Relaxed point defects in Ge8Se7S (P-1)

Each is one defect in a periodic cell, named by the atoms that it adds and removes. Nearby atoms may have rearranged, and its site needn't be the most stable one. Unless it was free, the lattice is the bulk crystal's, which may come from another functional.

One interstitial Ag atom (AgGe48S6Se42, charge +1), loosely relaxed in r2SCAN+rVV10:
97
Lattice="-0.8652 -5.871 10.9001 -1.4199 9.7023 10.9133 -12.9296 -7.7622 0.0018" pbc="T T T"
Ge -7.597 -3.851 1.126
Ge -4.336 -1.975 1.18
Ge -10.845 -5.858 1.331
Ge -0.995 -0.002 1.346
Se -7.15 -4.598 3.587
Se -3.914 -2.642 3.653
Se -10.468 -6.364 3.829
Se -0.778 -0.562 3.847
Ge -7.248 -0.738 3.906
Ge -0.582 2.791 4.05
Ge -10.292 -2.949 4.078
Ge -3.901 0.929 4.112
Ag -6.187 -2.635 5.039
Ge -12.292 -10.655 6.823
Ge -5.793 -6.753 6.817
Ge -11.358 -4.834 6.806
Ge -1.693 0.974 6.825
Ge -9.072 -8.665 6.861
Ge -2.605 -4.827 6.85
Ge -8.185 -2.85 7.039
Se -12.113 -7.264 7.064
Se -8.853 -5.311 7.07
Se -11.241 -1.412 7.079
Se -2.462 -1.447 7.12
Ge -4.96 -0.876 7.066
Se -7.973 0.488 7.062
Se -4.761 2.441 7.069
Se -1.523 4.404 7.081
Se -5.682 -3.306 7.498
S -9.367 -8.196 9.24
S -14.041 -0.413 9.231
Se -12.555 -10.183 9.324
Se -6.093 -6.402 9.345
Se -11.672 -4.336 9.312
Se -10.785 1.473 9.299
Se -1.983 1.452 9.314
Se -7.552 3.435 9.294
Se -4.3 5.365 9.304
Se -2.783 -4.413 9.39
S -5.26 -0.346 9.393
Se -8.506 -2.345 9.485
Ge -11.754 -7.756 9.557
Ge -8.619 -5.897 9.559
Ge -11.017 -1.871 9.6
Ge -2.117 -1.938 9.613
Ge -7.658 0.098 9.601
Ge -4.49 1.942 9.592
Ge -1.246 3.889 9.578
Ge -5.235 -4.086 10.011
Ge -7.654 -3.821 12.144
Ge -13.96 -7.842 12.234
Ge -10.769 -5.736 12.157
Ge -13.047 -2.02 12.223
Ge -4.299 -1.988 12.233
Ge -9.853 -0.094 12.225
Ge -6.567 1.868 12.209
Ge -3.392 3.774 12.198
Se -7.705 -7.296 12.398
S -5.789 4.17 12.438
Se -10.929 -9.281 12.474
Se -4.41 -5.451 12.496
Se -13.273 -5.381 12.495
Se -6.785 -1.452 12.516
Se -12.345 0.42 12.511
Se -3.529 0.41 12.544
Se -9.093 2.323 12.474
Se -2.609 6.218 12.47
S -1.159 -3.557 12.582
S -10.027 -3.444 12.557
Se -13.654 -8.386 14.731
Se -10.54 -6.315 14.688
Se -7.25 -4.319 14.677
Se -3.961 -2.558 14.72
Se -12.779 -2.507 14.735
Se -9.566 -0.568 14.731
Se -6.331 1.409 14.745
Se -3.108 3.344 14.735
Ge -6.043 4.573 14.769
Ge -13.544 -4.92 15.009
Ge -10.283 -3.014 14.957
Ge -7.08 -1.024 15.028
Ge -12.634 0.907 15.022
Ge -9.407 2.745 14.96
Ge -2.846 6.672 14.963
Ge -3.838 0.914 15.054
Ge -11.342 -4.863 17.711
Ge -8.121 -2.933 17.702
Ge -4.879 -0.993 17.711
Ge -14.609 -6.777 17.757
Se -14.453 -3.39 17.973
Se -11.212 -1.413 17.981
Se -7.989 0.522 17.976
Se -4.722 2.422 17.964
Ge -4.351 1.909 20.45
Ge -14.173 -3.983 20.469
Ge -10.921 -1.954 20.466
Ge -7.659 -0.007 20.468

One interstitial Ag atom (AgGe48S6Se42, charge +3), relaxed in r2SCAN+rVV10:
97
Lattice="-0.8652 -5.871 10.9001 -1.4199 9.7023 10.9133 -12.9296 -7.7622 0.0018" pbc="T T T"
Ge -10.906 -5.862 1.183
Ge -7.552 -3.985 1.176
Ge -4.238 -2.052 1.327
Ge -1.033 -0.01 1.325
Se -10.414 -6.461 3.68
Se -7.158 -4.574 3.672
Ge -10.487 -2.714 3.728
Se -4.02 -2.541 3.83
Se -0.778 -0.531 3.837
Ge -0.55 2.793 3.996
Ge -7.133 -1.054 4.108
Ge -3.838 0.86 4.103
Ag -9.437 -4.387 5.134
Ge -12.268 -10.629 6.775
Ge -2.586 -4.81 6.792
Ge -1.671 1.052 6.83
Ge -9.054 -8.613 6.904
Ge -5.836 -6.737 6.853
Ge -4.961 -0.875 6.899
Ge -11.385 -4.803 7.007
Ge -8.126 -2.875 7.017
Se -12.087 -7.215 7.084
Se -11.26 -1.383 7.144
Se -2.46 -1.363 7.099
Se -8.005 0.51 7.096
Se -4.757 2.462 7.067
Se -1.522 4.455 7.131
Se -5.673 -3.34 7.158
Se -8.876 -5.303 7.483
S -14.05 -0.353 9.236
Se -12.572 -10.146 9.275
S -9.35 -8.28 9.315
Se -2.853 -4.319 9.301
S -5.241 -0.387 9.259
Se -10.801 1.52 9.295
Se -1.99 1.514 9.328
Se -7.559 3.457 9.281
Se -4.316 5.397 9.303
Se -6.004 -6.355 9.381
Se -11.718 -4.258 9.433
Se -8.458 -2.318 9.423
Ge -11.73 -7.752 9.581
Ge -2.132 -1.887 9.58
Ge -7.602 0.093 9.6
Ge -4.517 1.923 9.57
Ge -1.306 3.967 9.643
Ge -5.339 -3.884 9.66
Ge -10.965 -1.807 9.655
Ge -8.457 -6.13 10.062
Ge -14.059 -7.737 12.065
Ge -10.777 -5.7 12.151
Ge -13.112 -2.007 12.24
Ge -4.285 -2.041 12.213
Ge -9.854 -0.131 12.226
Ge -6.539 1.908 12.212
Ge -3.46 3.829 12.233
Se -10.928 -9.289 12.317
Ge -7.622 -3.956 12.266
Se -9.063 2.294 12.436
Se -7.657 -7.453 12.477
Se -4.415 -5.471 12.517
Se -13.275 -5.332 12.505
S -1.176 -3.553 12.536
Se -12.342 0.404 12.533
Se -3.595 0.406 12.519
Se -2.671 6.251 12.521
S -9.987 -3.46 12.591
Se -6.78 -1.572 12.55
S -5.834 4.221 12.574
Se -13.747 -8.329 14.614
Se -10.487 -6.32 14.682
Se -7.229 -4.524 14.742
Se -3.91 -2.589 14.705
Se -12.789 -2.504 14.741
Se -9.566 -0.586 14.732
Se -6.34 1.36 14.732
Se -3.117 3.328 14.743
Ge -9.322 2.685 14.895
Ge -13.558 -4.921 15.04
Ge -10.303 -3.019 14.987
Ge -7.082 -1.068 15.05
Ge -12.654 0.855 15.037
Ge -6.075 4.692 14.951
Ge -2.943 6.733 15.027
Ge -3.851 0.9 15.051
Ge -11.367 -4.843 17.723
Ge -8.115 -2.927 17.683
Ge -4.877 -0.971 17.711
Ge -14.611 -6.733 17.782
Se -14.441 -3.356 17.973
Se -11.198 -1.381 17.982
Se -7.992 0.535 17.998
Se -4.748 2.465 17.988
Ge -14.178 -3.926 20.462
Ge -10.918 -1.916 20.456
Ge -7.67 0.001 20.476
Ge -4.369 1.946 20.484

One interstitial Ag atom (AgGe48S6Se42, charge -1), loosely relaxed in r2SCAN+rVV10:
97
Lattice="-0.8652 -5.871 10.9001 -1.4199 9.7023 10.9133 -12.9296 -7.7622 0.0018" pbc="T T T"
Ge -10.881 -5.808 1.3
Ge -4.388 -1.935 1.339
Ge -1.083 0.068 1.327
Ge -7.562 -3.836 1.393
Se -10.473 -6.347 3.797
Se -0.794 -0.531 3.824
Se -7.294 -4.331 3.898
Se -4.055 -2.405 3.852
Ge -10.315 -2.957 4.089
Ge -3.871 0.949 4.115
Ge -0.618 2.839 4.06
Ge -7.108 -0.967 4.191
Ge -4.859 -4.725 4.548
Ge -9.173 -8.617 6.749
Ge -12.307 -10.656 6.785
Ge -5.829 -6.677 6.768
Ge -11.372 -4.832 6.777
Ge -2.565 -4.824 6.796
Ge -8.18 -2.882 6.804
Ge -1.692 1.024 6.805
Ge -4.958 -0.845 6.863
Se -12.119 -7.258 7.058
Se -8.879 -5.345 7.055
Se -5.672 -3.313 7.106
Se -11.248 -1.395 7.124
Se -2.459 -1.395 7.072
Se -7.975 0.509 7.075
Se -4.763 2.466 7.089
Se -1.535 4.424 7.108
S -9.332 -8.212 9.198
S -14.069 -0.384 9.244
S -5.222 -0.42 9.247
Se -7.571 3.582 9.2
Se -4.429 5.465 9.211
Se -12.579 -10.159 9.288
Se -6.112 -6.364 9.309
Se -11.683 -4.333 9.297
Se -2.877 -4.323 9.301
Se -8.425 -2.419 9.318
Se -10.775 1.528 9.301
Se -1.993 1.472 9.31
Ge -11.711 -7.756 9.56
Ge -8.634 -5.906 9.58
Ge -5.372 -3.887 9.633
Ge -10.919 -1.91 9.614
Ge -2.149 -1.876 9.569
Ge -7.602 0.01 9.599
Ge -4.523 1.897 9.615
Ge -1.253 3.909 9.598
Ag -6.535 5.328 11.523
Ge -13.909 -7.882 12.242
Ge -4.295 -2.082 12.196
Ge -13.11 -2.024 12.246
Ge -9.829 -0.037 12.18
Ge -10.688 -5.856 12.254
Ge -7.587 -3.986 12.252
Ge -6.504 1.772 12.357
Ge -3.333 3.67 12.401
Se -11.026 -9.226 12.463
Se -7.724 -7.28 12.536
Se -13.205 -5.431 12.512
Se -4.443 -5.278 12.506
Se -6.777 -1.566 12.473
Se -12.355 0.421 12.482
Se -3.508 0.371 12.489
Se -9.025 2.384 12.477
Se -2.691 6.184 12.515
S -9.969 -3.544 12.557
S -1.184 -3.511 12.573
S -5.621 3.887 13.131
Se -12.769 -2.538 14.737
Se -3.977 -2.494 14.74
Se -9.569 -0.59 14.67
Se -13.694 -8.341 14.765
Se -10.46 -6.387 14.785
Se -7.233 -4.407 14.772
Se -6.283 1.229 14.804
Ge -10.267 -3.024 14.922
Se -2.955 3.198 14.862
Ge -13.41 -5.006 15.042
Ge -7.09 -1.161 15.033
Ge -3.764 0.744 14.998
Ge -12.632 0.922 14.981
Ge -9.386 2.883 14.963
Ge -2.978 6.747 14.994
Ge -8.117 -2.927 17.621
Ge -4.885 -0.986 17.639
Se -8.079 0.62 17.59
Ge -11.338 -4.85 17.701
Ge -14.61 -6.76 17.782
Se -11.238 -1.397 17.946
Se -14.435 -3.391 17.978
Se -4.753 2.467 17.963
Ge -7.817 0.257 20.106
Ge -10.929 -1.88 20.44
Ge -14.167 -3.954 20.486
Ge -4.394 1.961 20.452

One interstitial Ag atom (AgGe48S6Se42, atomic moments summing to 0.5 μB), relaxed in r2SCAN+rVV10:
97
Lattice="-0.8652 -5.871 10.9001 -1.4199 9.7023 10.9133 -12.9296 -7.7622 0.0018" pbc="T T T"
Ge -10.874 -5.827 1.304
Ge -1.063 0.057 1.326
Ge -7.575 -3.821 1.408
Ge -4.387 -1.908 1.373
Se -10.482 -6.348 3.801
Se -0.791 -0.532 3.824
Se -7.296 -4.35 3.889
Se -4.047 -2.406 3.862
Ge -10.324 -2.947 4.103
Ge -3.873 0.944 4.128
Ge -0.609 2.835 4.052
Ge -7.116 -0.962 4.192
Ge -4.852 -4.734 4.53
Ge -12.314 -10.656 6.789
Ge -9.198 -8.616 6.774
Ge -5.814 -6.658 6.781
Ge -11.379 -4.833 6.793
Ge -2.562 -4.82 6.802
Ge -8.18 -2.883 6.819
Ge -1.689 1.016 6.81
Ge -4.95 -0.859 6.871
Se -12.117 -7.263 7.062
Se -8.882 -5.34 7.065
Se -5.671 -3.325 7.103
Se -11.251 -1.394 7.119
Se -2.455 -1.403 7.076
Se -7.98 0.499 7.078
Se -4.752 2.447 7.08
Se -1.524 4.415 7.1
S -9.334 -8.22 9.204
S -14.072 -0.387 9.242
S -5.226 -0.428 9.249
Se -7.575 3.571 9.188
Se -4.424 5.457 9.199
Se -12.576 -10.167 9.295
Se -6.108 -6.365 9.314
Se -11.682 -4.334 9.307
Se -2.874 -4.334 9.306
Se -8.432 -2.41 9.324
Se -10.782 1.529 9.305
Se -1.983 1.463 9.312
Ge -11.723 -7.764 9.563
Ge -8.635 -5.911 9.571
Ge -5.365 -3.902 9.625
Ge -10.93 -1.905 9.613
Ge -2.143 -1.885 9.572
Ge -7.606 0.015 9.59
Ge -4.509 1.886 9.602
Ge -1.252 3.906 9.595
Ag -6.547 5.363 11.482
Ge -13.929 -7.86 12.235
Ge -4.286 -2.062 12.209
Ge -13.102 -2.019 12.238
Ge -9.838 -0.035 12.186
Ge -10.688 -5.843 12.258
Ge -7.593 -3.979 12.253
Ge -6.515 1.796 12.364
Ge -3.342 3.694 12.397
Se -10.975 -9.25 12.474
Se -13.206 -5.416 12.513
Se -4.443 -5.333 12.509
Se -6.776 -1.556 12.481
Se -12.355 0.425 12.483
Se -3.52 0.383 12.482
Se -9.031 2.388 12.491
Se -2.685 6.191 12.512
Se -7.73 -7.266 12.555
S -9.968 -3.534 12.561
S -1.181 -3.514 12.567
S -5.644 3.932 13.104
Se -13.695 -8.341 14.747
Se -12.767 -2.528 14.73
Se -3.972 -2.508 14.731
Se -9.558 -0.59 14.673
Se -10.468 -6.379 14.788
Se -7.232 -4.411 14.776
Se -6.277 1.239 14.809
Ge -10.27 -3.019 14.927
Se -2.97 3.213 14.855
Ge -13.419 -4.99 15.037
Ge -7.078 -1.155 15.012
Ge -3.757 0.762 14.998
Ge -12.637 0.919 14.982
Ge -9.407 2.872 14.967
Ge -2.965 6.745 14.994
Ge -8.108 -2.954 17.613
Ge -4.866 -1.006 17.636
Se -8.078 0.628 17.608
Ge -11.345 -4.851 17.711
Ge -14.612 -6.761 17.783
Se -11.242 -1.392 17.944
Se -14.433 -3.393 17.973
Se -4.749 2.47 17.961
Ge -7.805 0.221 20.038
Ge -10.935 -1.883 20.436
Ge -4.394 1.96 20.447
Ge -14.175 -3.957 20.479

One interstitial Ag atom (AgGe48S6Se42, charge +2, atomic moments summing to 0.7 μB), relaxed in r2SCAN+rVV10:
97
Lattice="-0.8652 -5.871 10.9001 -1.4199 9.7023 10.9133 -12.9296 -7.7622 0.0018" pbc="T T T"
Ge -10.901 -5.844 1.199
Ge -7.557 -3.964 1.192
Ge -4.245 -2.039 1.334
Ge -1.034 0.005 1.335
Se -10.42 -6.477 3.687
Se -7.146 -4.569 3.678
Ge -10.485 -2.695 3.769
Se -4.016 -2.537 3.832
Se -0.774 -0.531 3.845
Ge -0.553 2.81 4.007
Ge -7.138 -1.03 4.119
Ge -3.843 0.874 4.106
Ag -9.425 -4.416 5.11
Ge -12.276 -10.641 6.788
Ge -2.586 -4.822 6.802
Ge -1.665 1.031 6.827
Ge -9.065 -8.617 6.914
Ge -5.839 -6.742 6.86
Ge -4.962 -0.892 6.897
Ge -11.391 -4.804 7.016
Ge -8.136 -2.866 7.028
Se -12.084 -7.234 7.089
Se -5.67 -3.355 7.147
Se -11.254 -1.394 7.11
Se -2.457 -1.382 7.094
Se -7.999 0.51 7.083
Se -4.757 2.455 7.064
Se -1.521 4.442 7.11
Se -8.879 -5.306 7.483
S -14.046 -0.379 9.238
Se -12.572 -10.163 9.289
S -9.35 -8.29 9.323
Se -2.855 -4.337 9.313
S -5.24 -0.402 9.257
Se -10.796 1.504 9.301
Se -1.987 1.5 9.323
Se -7.555 3.454 9.288
Se -4.319 5.387 9.312
Se -6.006 -6.364 9.387
Se -8.459 -2.321 9.448
Se -11.718 -4.264 9.451
Ge -11.736 -7.764 9.585
Ge -5.344 -3.888 9.644
Ge -2.135 -1.902 9.578
Ge -10.972 -1.805 9.627
Ge -7.604 0.089 9.592
Ge -4.512 1.906 9.565
Ge -1.31 3.96 9.623
Ge -8.473 -6.122 10.035
Ge -14.055 -7.743 12.091
Ge -10.777 -5.686 12.15
Ge -13.104 -2.016 12.234
Ge -4.283 -2.035 12.229
Ge -9.848 -0.133 12.224
Ge -6.535 1.915 12.215
Ge -3.452 3.83 12.234
Se -10.933 -9.268 12.336
Ge -7.62 -3.937 12.258
Se -9.064 2.298 12.42
Se -7.656 -7.435 12.488
Se -4.417 -5.457 12.518
Se -13.284 -5.331 12.504
S -1.178 -3.54 12.543
Se -6.776 -1.551 12.545
Se -12.344 0.398 12.514
Se -3.599 0.419 12.503
Se -2.663 6.254 12.514
S -9.986 -3.442 12.584
S -5.827 4.234 12.566
Se -13.757 -8.307 14.626
Se -10.486 -6.289 14.678
Se -7.23 -4.502 14.743
Se -3.919 -2.575 14.721
Se -12.784 -2.502 14.739
Se -9.562 -0.571 14.735
Se -6.341 1.385 14.741
Se -3.12 3.339 14.746
Ge -9.319 2.681 14.876
Ge -6.067 4.691 14.939
Ge -13.558 -4.915 15.035
Ge -10.295 -3.012 14.977
Ge -7.075 -1.047 15.046
Ge -12.65 0.837 15.018
Ge -3.849 0.91 15.034
Ge -2.94 6.734 15.019
Ge -11.365 -4.843 17.725
Ge -8.115 -2.924 17.688
Ge -4.88 -0.977 17.718
Ge -14.614 -6.74 17.779
Se -14.439 -3.375 17.964
Se -11.204 -1.387 17.981
Se -7.996 0.53 17.993
Se -4.746 2.451 17.983
Ge -14.178 -3.947 20.458
Ge -10.92 -1.925 20.458
Ge -7.675 0.002 20.472
Ge -4.367 1.938 20.476
